Relaxed surfaces of AgCdGaTe3 (C2221)

Miller indices refer to the conventional cell with roughly a = 18.8 Å, b = 6.3 Å, c = 6.3 Å. A slab's termination, or an adsorbate's site, needn't be the most stable one. Unless it was free, the lattice is the bulk crystal's, which may come from another functional.

A (310) slab (4 Ag, 4 Cd, 4 Ga and 12 Te atoms), relaxed in r2SCAN+rVV10 with the first 12 atoms held:
24
Lattice="6.3294 0 0 0 13.4009 0 0 0 21.2379" pbc="T T F"
Te 1.454 9.67 9.403
Cd 3.165 11.886 9.415
Ag 3.165 7.485 9.484
Te 1.711 0.901 9.575
Ga 3.165 3.092 9.561
Te 1.582 5.204 9.567
Te 4.747 3.013 11.671
Ga 0 5.125 11.677
Te 4.875 7.316 11.663
Ag 0 0.732 11.754
Cd 0 9.732 11.823
Te 4.619 11.948 11.835
Te 4.555 7.659 7.003
Te 4.729 11.935 7.06
Te 4.307 3.138 7.225
Ga 5.743 9.689 7.815
Cd 5.835 0.978 7.94
Ag 5.705 5.388 7.95
Ag 2.54 2.829 13.288
Cd 2.67 7.239 13.297
Ga 2.578 11.929 13.423
Te 1.142 5.079 14.013
Te 1.39 0.558 14.234
Te 1.564 9.683 14.178

A (310) slab with O added as an adsorbate (4 Ag, 4 Cd, 4 Ga, 1 O and 12 Te atoms), relaxed in r2SCAN+rVV10 with the first 12 atoms held:
25
Lattice="6.3294 0 0 0 13.4009 0 0 0 21.2379" pbc="T T F"
Te 4.555 7.659 5.753
Te 4.729 11.935 5.81
Te 4.307 3.138 5.975
Ga 5.743 9.689 6.565
Cd 5.835 0.978 6.69
Ag 5.705 5.388 6.7
Ag 3.165 7.485 8.234
Te 1.454 9.67 8.153
Cd 3.165 11.886 8.165
Te 1.711 0.901 8.325
Ga 3.165 3.092 8.311
Te 1.582 5.204 8.317
Te 4.994 12.166 10.323
Te 4.725 2.958 10.429
Ga 6.307 5.082 10.453
Te 4.815 7.305 10.453
Cd 0.004 9.683 10.686
Ag 0.449 0.995 10.793
Ag 2.528 2.697 12.065
Cd 2.638 6.975 12.104
Ga 3.191 12.146 12.117
O 3.201 10.376 12.487
Te 1.05 4.875 12.809
Te 1.576 9.398 13.018
Te 1.651 0.359 13.203

A (310) slab with O added as an adsorbate (4 Ag, 4 Cd, 4 Ga, 1 O and 12 Te atoms), relaxed in r2SCAN+rVV10 with the first 12 atoms held:
25
Lattice="6.3294 0 0 0 13.4009 0 0 0 21.2379" pbc="T T F"
Te 4.555 7.659 5.753
Te 4.729 11.935 5.81
Te 4.307 3.138 5.975
Ga 5.743 9.689 6.565
Cd 5.835 0.978 6.69
Ag 5.705 5.388 6.7
Ag 3.165 7.485 8.234
Te 1.454 9.67 8.153
Cd 3.165 11.886 8.165
Te 1.711 0.901 8.325
Ga 3.165 3.092 8.311
Te 1.582 5.204 8.317
Te 4.987 7.317 10.281
Te 4.752 2.996 10.431
Ga 0.049 5.096 10.453
Te 4.643 12.13 10.575
Ag 0.32 0.869 10.726
Cd 6.278 9.788 10.673
Cd 2.941 6.893 12.043
Ag 2.604 3.011 12.087
Ga 2.569 12.317 12.123
O 3.098 8.962 12.514
Te 1.065 5.151 12.851
Te 1.606 10.064 12.968
Te 1.452 0.833 13.236

A (310) slab with O added as an adsorbate (4 Ag, 4 Cd, 4 Ga, 1 O and 12 Te atoms), relaxed in r2SCAN+rVV10 with the first 12 atoms held:
25
Lattice="6.3294 0 0 0 13.4009 0 0 0 21.2379" pbc="T T F"
Te 4.555 7.659 5.753
Te 4.729 11.935 5.81
Te 4.307 3.138 5.975
Ga 5.743 9.689 6.565
Cd 5.835 0.978 6.69
Ag 5.705 5.388 6.7
Ag 3.165 7.485 8.234
Te 1.454 9.67 8.153
Cd 3.165 11.886 8.165
Te 1.711 0.901 8.325
Ga 3.165 3.092 8.311
Te 1.582 5.204 8.317
Te 4.859 3.059 10.376
Ga 0.083 5.253 10.447
Te 4.856 7.356 10.385
Te 4.71 12.01 10.533
Ag 0.345 0.749 10.773
Cd 0.098 9.75 10.762
O 3.669 3.774 11.712
Cd 3.16 5.952 11.984
Ga 2.716 11.675 12.204
Ag 1.84 2.599 12.499
Te 1.98 9.314 12.72
Te 0.767 5.097 12.955
Te 1.367 0.114 13.272

A (310) slab with S added as an adsorbate (4 Ag, 4 Cd, 4 Ga, 1 S and 12 Te atoms), relaxed in r2SCAN+rVV10 with the first 12 atoms held:
25
Lattice="6.3294 0 0 0 13.4009 0 0 0 21.2379" pbc="T T F"
Te 4.555 7.659 5.753
Te 4.729 11.935 5.81
Te 4.307 3.138 5.975
Ga 5.743 9.689 6.565
Cd 5.835 0.978 6.69
Ag 5.705 5.388 6.7
Ag 3.165 7.485 8.234
Te 1.454 9.67 8.153
Cd 3.165 11.886 8.165
Te 1.711 0.901 8.325
Ga 3.165 3.092 8.311
Te 1.582 5.204 8.317
Te 4.914 7.388 10.37
Te 4.632 3.029 10.521
Ga 6.315 5.121 10.469
Te 4.762 12.052 10.489
Ag 0.224 0.963 10.632
Cd 0.104 9.769 10.682
Ag 2.205 2.703 11.994
Cd 2.753 7.226 12.051
Ga 3.092 11.816 12.462
Te 1.14 5.126 12.79
Te 1.715 9.687 12.977
Te 1.278 0.399 13.214
S 3.593 13.319 14.008

A (310) slab with S added as an adsorbate (4 Ag, 4 Cd, 4 Ga, 1 S and 12 Te atoms), relaxed in r2SCAN+rVV10 with the first 12 atoms held:
25
Lattice="6.3294 0 0 0 13.4009 0 0 0 21.2379" pbc="T T F"
Te 4.555 7.659 5.753
Te 4.729 11.935 5.81
Te 4.307 3.138 5.975
Ga 5.743 9.689 6.565
Cd 5.835 0.978 6.69
Ag 5.705 5.388 6.7
Ag 3.165 7.485 8.234
Te 1.454 9.67 8.153
Cd 3.165 11.886 8.165
Te 1.711 0.901 8.325
Ga 3.165 3.092 8.311
Te 1.582 5.204 8.317
Ag 6.307 0.826 10.447
Te 4.918 7.291 10.396
Te 4.693 3.036 10.45
Ga 0.062 5.071 10.477
Te 4.643 11.897 10.547
Cd 0.105 9.658 10.723
Cd 2.782 7.145 12.126
Ga 2.76 11.86 12.344
Ag 2.849 2.823 12.496
S 0.905 13.202 12.561
Te 1.196 4.981 12.82
Te 1.701 9.577 13.041
Te 2.819 0.521 14.01

A (310) slab with S added as an adsorbate (4 Ag, 4 Cd, 4 Ga, 1 S and 12 Te atoms), relaxed in r2SCAN+rVV10 with the first 12 atoms held:
25
Lattice="6.3294 0 0 0 13.4009 0 0 0 21.2379" pbc="T T F"
Te 4.555 7.659 5.753
Te 4.729 11.935 5.81
Te 4.307 3.138 5.975
Ga 5.743 9.689 6.565
Cd 5.835 0.978 6.69
Ag 5.705 5.388 6.7
Ag 3.165 7.485 8.234
Te 1.454 9.67 8.153
Cd 3.165 11.886 8.165
Te 1.711 0.901 8.325
Ga 3.165 3.092 8.311
Te 1.582 5.204 8.317
Te 4.771 2.98 10.395
Ga 0.006 5.122 10.439
Te 4.851 7.35 10.351
Te 4.747 12 10.54
Ag 0.288 0.826 10.726
Cd 0.078 9.667 10.677
Ga 2.755 11.987 12.192
Ag 2.947 2.844 12.432
Cd 3.049 7.286 12.444
Te 0.489 5.523 12.991
Te 1.707 9.728 12.981
Te 1.595 0.609 13.146
S 2.809 5.086 13.638

A (310) slab with S added as an adsorbate (4 Ag, 4 Cd, 4 Ga, 1 S and 12 Te atoms), relaxed in r2SCAN+rVV10 with the first 12 atoms held:
25
Lattice="6.3294 0 0 0 13.4009 0 0 0 21.2379" pbc="T T F"
Te 4.555 7.659 5.753
Te 4.729 11.935 5.81
Te 4.307 3.138 5.975
Ga 5.743 9.689 6.565
Cd 5.835 0.978 6.69
Ag 5.705 5.388 6.7
Ag 3.165 7.485 8.234
Te 1.454 9.67 8.153
Cd 3.165 11.886 8.165
Te 1.711 0.901 8.325
Ga 3.165 3.092 8.311
Te 1.582 5.204 8.317
Te 4.915 7.405 10.282
Ga 6.258 5.166 10.355
Te 4.594 3.056 10.543
Te 4.828 11.912 10.52
Ag 0.17 0.933 10.694
Cd 0.278 9.607 10.775
Ag 2.254 2.709 12.104
Ga 2.863 11.782 12.193
Te 1.102 5.249 12.711
Cd 3.755 7.113 12.786
Te 2.007 9.471 13.018
Te 1.479 0.29 13.089
S 5.402 5.592 14

A (310) slab (4 Ag, 4 Cd, 4 Ga and 12 Te atoms), relaxed in r2SCAN+rVV10 with the first 12 atoms held:
24
Lattice="6.3294 0 0 0 13.4009 0 0 0 21.2379" pbc="T T F"
Te 4.555 7.659 5.753
Te 4.729 11.935 5.81
Te 4.307 3.138 5.975
Ga 5.743 9.689 6.565
Cd 5.835 0.978 6.69
Ag 5.705 5.388 6.7
Ag 3.165 7.485 8.234
Te 1.454 9.67 8.153
Cd 3.165 11.886 8.165
Te 1.711 0.901 8.325
Ga 3.165 3.092 8.311
Te 1.582 5.204 8.317
Te 4.727 2.989 10.45
Te 4.913 7.341 10.365
Ga 0.017 5.092 10.47
Te 4.735 12.07 10.523
Cd 0.016 9.745 10.641
Ag 0.333 0.923 10.745
Cd 2.726 7.225 12.012
Ag 2.505 2.787 12.09
Ga 2.741 11.931 12.153
Te 1.178 5.094 12.787
Te 1.685 9.693 12.909
Te 1.555 0.483 13.179
